Relaxed surfaces of CoCuGeGa2 (P3m1)

Miller indices refer to the conventional cell with roughly a = 4.0 Å, c = 4.8 Å. A slab's termination, or an adsorbate's site, needn't be the most stable one. Unless it was free, the lattice is the bulk crystal's, which may come from another functional.

A (10-10) slab (3 Co, 3 Cu, 6 Ga and 3 Ge atoms), relaxed in RPBE with the first 5 atoms held:
15
Lattice="4.1543 0 0 0 5.0655 0 0 0 23.734" pbc="T T F"
Ge 2.077 0.336 10.668
Co 0 0.685 11.867
Ga 0 3.209 11.867
Ga 2.077 1.869 13.066
Cu 2.077 4.335 13.066
Ge 0 0.527 7.092
Ga 2.077 3.241 8.186
Co 2.077 0.695 8.283
Ga 0 1.89 9.466
Cu 0 4.37 9.466
Ge 0 0.338 14.215
Co 2.077 0.647 15.392
Ga 2.077 3.181 15.707
Cu 0 4.309 16.496
Ga 0 1.736 16.601

A (10-10) slab (3 Co, 3 Cu, 6 Ga and 3 Ge atoms), relaxed in RPBE with the first 8 atoms held:
15
Lattice="4.1543 0 0 0 5.0655 0 0 0 23.734" pbc="T T F"
Ge 0 0.527 5.842
Ga 2.077 3.241 6.936
Co 2.077 0.695 7.033
Ga 0 1.89 8.216
Cu 0 4.37 8.216
Ge 2.077 0.336 9.418
Co 0 0.685 10.617
Ga 0 3.209 10.617
Cu 2.077 4.331 11.803
Ga 2.077 1.876 11.926
Ge 0 0.303 12.972
Co 2.077 0.621 14.171
Ga 2.077 3.16 14.517
Cu 0 4.287 15.261
Ga 0 1.706 15.371

A (10-10) slab with H added as an adsorbate (6 Co, 6 Cu, 12 Ga, 6 Ge and 1 H atoms), relaxed in RPBE with the first 16 atoms held:
31
Lattice="4.1543 5.0655 0 -4.1543 5.0655 0 0 0 23.734" pbc="T T F"
Ge 0 0.527 5.842
Ge 0 5.592 5.842
Ga -2.077 3.241 6.936
Ga 2.077 3.241 6.936
Co -2.077 5.76 7.033
Co 2.077 5.76 7.033
Ga 0 1.89 8.216
Cu 0 4.37 8.216
Ga 0 6.956 8.216
Cu 0 9.436 8.216
Ge -2.077 5.402 9.418
Ge 2.077 5.402 9.418
Co 0 0.685 10.617
Ga 0 3.209 10.617
Co 0 5.751 10.617
Ga 0 8.275 10.617
Cu -2.078 4.335 11.809
Cu 2.075 4.32 11.832
Ga 2.087 6.922 11.846
Ga -2.078 6.941 11.935
Ge 0 0.326 12.979
Ge 0.004 5.395 12.983
Co -2.066 5.661 14.235
Co 2.092 5.707 14.172
Ga -2.117 3.171 14.289
Ga 2.095 3.167 14.523
Cu 0.006 4.28 15.229
Cu 0.023 9.388 15.29
Ga -0.139 1.783 15.421
Ga 0.043 6.793 15.407
H -2.774 5.454 15.7

A (10-10) slab with H added as an adsorbate (6 Co, 6 Cu, 12 Ga, 6 Ge and 1 H atoms), relaxed in RPBE with the first 16 atoms held:
31
Lattice="4.1543 5.0655 0 -4.1543 5.0655 0 0 0 23.734" pbc="T T F"
Ge 0 0.527 5.842
Ge 0 5.592 5.842
Ga -2.077 3.241 6.936
Ga 2.077 3.241 6.936
Co -2.077 5.76 7.033
Co 2.077 5.76 7.033
Ga 0 1.89 8.216
Cu 0 4.37 8.216
Ga 0 6.956 8.216
Cu 0 9.436 8.216
Ge -2.077 5.402 9.418
Ge 2.077 5.402 9.418
Co 0 0.685 10.617
Ga 0 3.209 10.617
Co 0 5.751 10.617
Ga 0 8.275 10.617
Cu -2.058 4.333 11.787
Cu 2.058 4.333 11.787
Ga -2.077 6.95 11.9
Ga 2.077 6.95 11.9
Ge 0 0.307 12.944
Ge 0 5.401 13.038
Co -2.121 5.701 14.096
Co 2.121 5.701 14.096
Ga -2.043 3.174 14.508
Ga 2.043 3.174 14.508
Cu 0 9.349 15.249
Ga 0 1.716 15.377
Cu 0 4.34 15.418
Ga 0 6.835 15.426
H 0 5.576 16.606

A (10-10) slab with H added as an adsorbate (6 Co, 6 Cu, 12 Ga, 6 Ge and 1 H atoms), relaxed in RPBE with the first 16 atoms held:
31
Lattice="4.1543 5.0655 0 -4.1543 5.0655 0 0 0 23.734" pbc="T T F"
Ge 0 0.527 5.842
Ge 0 5.592 5.842
Ga -2.077 3.241 6.936
Ga 2.077 3.241 6.936
Co -2.077 5.76 7.033
Co 2.077 5.76 7.033
Ga 0 1.89 8.216
Cu 0 4.37 8.216
Ga 0 6.956 8.216
Cu 0 9.436 8.216
Ge -2.077 5.402 9.418
Ge 2.077 5.402 9.418
Co 0 0.685 10.617
Ga 0 3.209 10.617
Co 0 5.751 10.617
Ga 0 8.275 10.617
Cu -2.077 4.339 11.814
Cu 2.077 4.322 11.845
Ga 2.077 6.92 11.836
Ga -2.077 6.944 11.929
Ge -0.001 0.325 12.984
Ge 0.001 5.391 12.984
Co 2.077 5.709 14.191
Ga -2.077 3.17 14.263
Co -2.077 5.66 14.257
Ga 2.077 3.175 14.533
Cu -0.025 4.309 15.261
Cu 0.025 9.374 15.261
Ga -0.076 1.764 15.398
Ga 0.076 6.829 15.398
H -2.077 5.305 15.761

A (10-10) slab with S added as an adsorbate (6 Co, 6 Cu, 12 Ga, 6 Ge and 1 S atoms), relaxed in RPBE with the first 16 atoms held:
31
Lattice="4.1543 5.0655 0 -4.1543 5.0655 0 0 0 23.734" pbc="T T F"
Ge 0 0.527 5.842
Ge 0 5.592 5.842
Ga -2.077 3.241 6.936
Ga 2.077 3.241 6.936
Co -2.077 5.76 7.033
Co 2.077 5.76 7.033
Ga 0 1.89 8.216
Cu 0 4.37 8.216
Ga 0 6.956 8.216
Cu 0 9.436 8.216
Ge -2.077 5.402 9.418
Ge 2.077 5.402 9.418
Co 0 0.685 10.617
Ga 0 3.209 10.617
Co 0 5.751 10.617
Ga 0 8.275 10.617
Cu -2.09 4.343 11.811
Cu 2.083 4.322 11.824
Ga 2.088 6.922 11.837
Ga -2.094 6.934 11.924
Ge -0.013 0.328 13.046
Ge -0.01 5.417 12.958
Co -2.043 5.655 14.242
Co 2.049 5.754 14.155
Ga -2.151 3.188 14.252
Ga 2.059 3.168 14.414
Cu 0.007 4.283 15.192
Ga 0.044 6.788 15.376
Cu -0.083 9.278 15.387
Ga -0.189 1.832 15.482
S -2.792 5.571 16.52

A (11-20) slab (5 Co, 5 Cu, 10 Ga and 5 Ge atoms), relaxed in RPBE:
25
Lattice="5.0655 0 0 0 7.1955 0 0 0 22.4486" pbc="T T F"
Ga 1.824 2.545 6.769
Ga 3.267 4.821 7.015
Ge 0.387 7.163 7.016
Cu 4.384 2.383 7.051
Co 0.697 4.8 7.215
Ga 3.161 1.231 8.963
Ga 1.846 6.016 9.132
Co 0.642 1.15 9.207
Ge 0.404 3.547 9.163
Cu 4.322 6.015 9.187
Ga 1.883 2.302 11.224
Cu 4.33 2.394 11.224
Co 0.639 4.767 11.224
Ga 3.165 4.765 11.224
Ge 0.284 7.17 11.224
Co 0.642 1.15 13.241
Ge 0.404 3.547 13.286
Ga 1.846 6.016 13.317
Cu 4.322 6.015 13.262
Ga 3.161 1.231 13.485
Co 0.697 4.8 15.234
Cu 4.384 2.383 15.398
Ga 3.267 4.821 15.434
Ge 0.387 7.163 15.432
Ga 1.824 2.545 15.68

A (11-20) slab with H added as an adsorbate (10 Co, 10 Cu, 20 Ga, 10 Ge and 1 H atoms), relaxed in RPBE with the first 30 atoms held:
51
Lattice="5.0655 7.1955 0 -5.0655 7.1955 0 0 0 22.4486" pbc="T T F"
Ga -3.242 9.741 5.519
Ga 1.824 9.741 5.519
Cu -0.681 2.383 5.801
Ga -1.798 4.821 5.765
Ga 3.267 4.821 5.765
Ge -4.679 7.163 5.766
Ge 0.387 7.163 5.766
Cu -0.681 9.578 5.801
Co 0.697 4.8 5.965
Co 0.697 11.995 5.965
Ga -1.905 8.426 7.713
Ga 3.161 8.426 7.713
Ge 0.404 3.547 7.913
Ga -3.22 6.016 7.882
Cu -0.744 6.015 7.937
Ga 1.846 6.016 7.882
Ge 0.404 10.742 7.913
Cu -0.744 13.21 7.937
Co 0.642 1.15 7.957
Co 0.642 8.346 7.957
Cu -0.735 2.394 9.974
Ga -1.9 4.765 9.974
Co 0.639 4.767 9.974
Ga 3.165 4.765 9.974
Ge -4.781 7.17 9.974
Ge 0.284 7.17 9.974
Ga -3.183 9.497 9.974
Ga 1.883 9.497 9.974
Cu -0.735 9.59 9.974
Co 0.639 11.963 9.974
Co 0.641 1.134 12.02
Ge 0.408 3.538 12.031
Cu -0.753 6.028 12.035
Ga 1.818 6.021 12.044
Co 0.658 8.355 12.028
Ge 0.38 10.738 12.014
Cu -0.743 13.175 12.016
Ga -3.223 5.999 12.075
Ga 3.209 8.37 12.1
Ga -1.905 8.427 12.252
Co 0.676 4.794 13.98
Co 0.628 11.915 14.025
Cu -0.656 2.35 14.121
Ga 3.202 4.884 14.131
Ga -1.831 4.748 14.175
Ge -4.659 7.11 14.191
Ge 0.37 7.145 14.228
Ga 1.891 9.545 14.226
Cu -0.701 9.596 14.18
Ga -3.245 9.753 14.452
H 0.357 10.755 15.133

A (11-20) slab with H added as an adsorbate (10 Co, 10 Cu, 20 Ga, 10 Ge and 1 H atoms), relaxed in RPBE with the first 30 atoms held:
51
Lattice="5.0655 7.1955 0 -5.0655 7.1955 0 0 0 22.4486" pbc="T T F"
Ga -3.242 9.741 5.519
Ga 1.824 9.741 5.519
Cu -0.681 2.383 5.801
Ga -1.798 4.821 5.765
Ga 3.267 4.821 5.765
Ge -4.679 7.163 5.766
Ge 0.387 7.163 5.766
Cu -0.681 9.578 5.801
Co 0.697 4.8 5.965
Co 0.697 11.995 5.965
Ga -1.905 8.426 7.713
Ga 3.161 8.426 7.713
Ge 0.404 3.547 7.913
Ga -3.22 6.016 7.882
Cu -0.744 6.015 7.937
Ga 1.846 6.016 7.882
Ge 0.404 10.742 7.913
Cu -0.744 13.21 7.937
Co 0.642 1.15 7.957
Co 0.642 8.346 7.957
Cu -0.735 2.394 9.974
Ga -1.9 4.765 9.974
Co 0.639 4.767 9.974
Ga 3.165 4.765 9.974
Ge -4.781 7.17 9.974
Ge 0.284 7.17 9.974
Ga -3.183 9.497 9.974
Ga 1.883 9.497 9.974
Cu -0.735 9.59 9.974
Co 0.639 11.963 9.974
Co 0.654 1.155 11.994
Ge 0.382 3.547 12.044
Cu -0.727 5.978 12.034
Co 0.635 8.356 11.978
Ge 0.414 10.748 12.04
Cu -0.74 13.231 12.017
Ga -3.218 6.018 12.081
Ga 1.851 6.016 12.06
Ga -1.888 8.407 12.179
Ga 3.15 8.435 12.234
Co 0.683 12.003 13.994
Cu -0.711 2.373 14.138
Co 0.703 4.828 14.061
Cu -0.697 9.585 14.145
Ga -1.797 4.825 14.208
Ga 3.251 4.807 14.163
Ge -4.692 7.164 14.206
Ge 0.368 7.193 14.153
Ga -3.249 9.68 14.322
Ga 1.806 9.76 14.472
H 1.01 4.731 15.533

A (11-20) slab with S added as an adsorbate (10 Co, 10 Cu, 20 Ga, 10 Ge and 1 S atoms), relaxed in RPBE with the first 30 atoms held:
51
Lattice="5.0655 7.1955 0 -5.0655 7.1955 0 0 0 22.4486" pbc="T T F"
Ga -3.242 9.741 5.519
Ga 1.824 9.741 5.519
Cu -0.681 2.383 5.801
Ga -1.798 4.821 5.765
Ga 3.267 4.821 5.765
Ge -4.679 7.163 5.766
Ge 0.387 7.163 5.766
Cu -0.681 9.578 5.801
Co 0.697 4.8 5.965
Co 0.697 11.995 5.965
Ga -1.905 8.426 7.713
Ga 3.161 8.426 7.713
Ge 0.404 3.547 7.913
Ga -3.22 6.016 7.882
Cu -0.744 6.015 7.937
Ga 1.846 6.016 7.882
Ge 0.404 10.742 7.913
Cu -0.744 13.21 7.937
Co 0.642 1.15 7.957
Co 0.642 8.346 7.957
Cu -0.735 2.394 9.974
Ga -1.9 4.765 9.974
Co 0.639 4.767 9.974
Ga 3.165 4.765 9.974
Ge -4.781 7.17 9.974
Ge 0.284 7.17 9.974
Ga -3.183 9.497 9.974
Ga 1.883 9.497 9.974
Cu -0.735 9.59 9.974
Co 0.639 11.963 9.974
Co 0.661 1.151 12.007
Ga -3.227 6.012 11.994
Cu -0.724 5.989 12.017
Co 0.622 8.355 12.001
Ge 0.411 10.74 12.015
Cu -0.752 13.223 12.025
Ge 0.438 3.548 12.074
Ga 1.844 6.027 12.098
Ga -1.89 8.416 12.15
Ga 3.164 8.442 12.248
Co 0.699 11.97 13.956
Ga 3.232 4.686 14.104
Co 0.643 4.823 14.068
Ga -1.859 4.926 14.122
Cu -0.634 9.549 14.138
Cu -0.706 2.382 14.152
Ge -4.567 7.117 14.155
Ge 0.358 7.17 14.191
Ga 1.851 9.768 14.406
Ga -2.996 9.228 14.806
S 0.513 3.407 15.84

A (11-20) slab with S added as an adsorbate (10 Co, 10 Cu, 20 Ga, 10 Ge and 1 S atoms), relaxed in RPBE with the first 30 atoms held:
51
Lattice="5.0655 7.1955 0 -5.0655 7.1955 0 0 0 22.4486" pbc="T T F"
Ga -3.242 9.741 5.519
Ga 1.824 9.741 5.519
Cu -0.681 2.383 5.801
Ga -1.798 4.821 5.765
Ga 3.267 4.821 5.765
Ge -4.679 7.163 5.766
Ge 0.387 7.163 5.766
Cu -0.681 9.578 5.801
Co 0.697 4.8 5.965
Co 0.697 11.995 5.965
Ga -1.905 8.426 7.713
Ga 3.161 8.426 7.713
Ge 0.404 3.547 7.913
Ga -3.22 6.016 7.882
Cu -0.744 6.015 7.937
Ga 1.846 6.016 7.882
Ge 0.404 10.742 7.913
Cu -0.744 13.21 7.937
Co 0.642 1.15 7.957
Co 0.642 8.346 7.957
Cu -0.735 2.394 9.974
Ga -1.9 4.765 9.974
Co 0.639 4.767 9.974
Ga 3.165 4.765 9.974
Ge -4.781 7.17 9.974
Ge 0.284 7.17 9.974
Ga -3.183 9.497 9.974
Ga 1.883 9.497 9.974
Cu -0.735 9.59 9.974
Co 0.639 11.963 9.974
Ge 0.354 3.579 12.038
Co 0.661 8.339 11.951
Ge 0.385 10.73 12.013
Cu -0.733 13.217 12.016
Co 0.648 1.168 12.071
Cu -0.758 5.943 12.095
Ga -3.238 6.014 12.062
Ga 1.86 5.989 12.073
Ga -1.836 8.332 12.091
Ga 3.172 8.418 12.231
Co 0.8 4.752 14.046
Co 0.683 11.968 13.965
Ge 0.392 7.156 14.134
Cu -0.664 9.546 14.091
Ga -3.156 9.596 14.083
Ga 3.266 4.763 14.224
Cu -0.652 2.254 14.275
Ge -4.781 7.09 14.256
Ga 1.822 9.69 14.308
Ga -1.981 4.973 14.405
S -0.425 3.968 15.803

A (11-20) slab with S added as an adsorbate (10 Co, 10 Cu, 20 Ga, 10 Ge and 1 S atoms), relaxed in RPBE with the first 30 atoms held:
51
Lattice="5.0655 7.1955 0 -5.0655 7.1955 0 0 0 22.4486" pbc="T T F"
Ga -3.242 9.741 5.519
Ga 1.824 9.741 5.519
Cu -0.681 2.383 5.801
Ga -1.798 4.821 5.765
Ga 3.267 4.821 5.765
Ge -4.679 7.163 5.766
Ge 0.387 7.163 5.766
Cu -0.681 9.578 5.801
Co 0.697 4.8 5.965
Co 0.697 11.995 5.965
Ga -1.905 8.426 7.713
Ga 3.161 8.426 7.713
Ge 0.404 3.547 7.913
Ga -3.22 6.016 7.882
Cu -0.744 6.015 7.937
Ga 1.846 6.016 7.882
Ge 0.404 10.742 7.913
Cu -0.744 13.21 7.937
Co 0.642 1.15 7.957
Co 0.642 8.346 7.957
Cu -0.735 2.394 9.974
Ga -1.9 4.765 9.974
Co 0.639 4.767 9.974
Ga 3.165 4.765 9.974
Ge -4.781 7.17 9.974
Ge 0.284 7.17 9.974
Ga -3.183 9.497 9.974
Ga 1.883 9.497 9.974
Cu -0.735 9.59 9.974
Co 0.639 11.963 9.974
Co 0.655 1.157 12.015
Ge 0.47 3.54 12.023
Cu -0.759 5.998 12.047
Ga 1.858 6.039 12.019
Co 0.644 8.343 11.98
Ge 0.377 10.743 12.034
Cu -0.732 13.217 11.996
Ga -3.234 5.977 12.097
Ga 3.171 8.458 12.181
Ga -1.906 8.39 12.258
Co 0.789 4.823 13.94
Co 0.57 11.99 14.019
Cu -0.672 9.569 14.129
Cu -0.691 2.447 14.163
Ga 3.245 4.867 14.206
Ge 0.497 7.188 14.167
Ga -1.6 4.908 14.318
Ge -4.885 7.223 14.255
Ga 1.835 9.798 14.338
Ga -3.213 9.753 14.388
S -3.231 5.901 15.592

A (11-20) slab (10 Co, 10 Cu, 20 Ga and 10 Ge atoms), relaxed in RPBE with the first 30 atoms held:
50
Lattice="5.0655 7.1955 0 -5.0655 7.1955 0 0 0 22.4486" pbc="T T F"
Ga -3.242 9.741 5.519
Ga 1.824 9.741 5.519
Cu -0.681 2.383 5.801
Ga -1.798 4.821 5.765
Ga 3.267 4.821 5.765
Ge -4.679 7.163 5.766
Ge 0.387 7.163 5.766
Cu -0.681 9.578 5.801
Co 0.697 4.8 5.965
Co 0.697 11.995 5.965
Ga -1.905 8.426 7.713
Ga 3.161 8.426 7.713
Ge 0.404 3.547 7.913
Ga -3.22 6.016 7.882
Cu -0.744 6.015 7.937
Ga 1.846 6.016 7.882
Ge 0.404 10.742 7.913
Cu -0.744 13.21 7.937
Co 0.642 1.15 7.957
Co 0.642 8.346 7.957
Cu -0.735 2.394 9.974
Ga -1.9 4.765 9.974
Co 0.639 4.767 9.974
Ga 3.165 4.765 9.974
Ge -4.781 7.17 9.974
Ge 0.284 7.17 9.974
Ga -3.183 9.497 9.974
Ga 1.883 9.497 9.974
Cu -0.735 9.59 9.974
Co 0.639 11.963 9.974
Co 0.65 1.148 11.989
Ge 0.416 3.542 12.032
Ga -3.218 6.008 12.047
Cu -0.741 6.017 12.005
Co 0.642 8.344 11.995
Ge 0.396 10.737 12.032
Cu -0.744 13.215 12.01
Ga 1.847 6.02 12.073
Ga -1.904 8.425 12.233
Ga 3.165 8.432 12.23
Co 0.697 4.797 13.977
Co 0.704 11.997 13.971
Cu -0.676 2.393 14.141
Ga -1.796 4.817 14.162
Ga 3.276 4.808 14.175
Ge -4.655 7.165 14.17
Ge 0.371 7.157 14.18
Cu -0.678 9.566 14.153
Ga -3.242 9.735 14.443
Ga 1.826 9.741 14.405
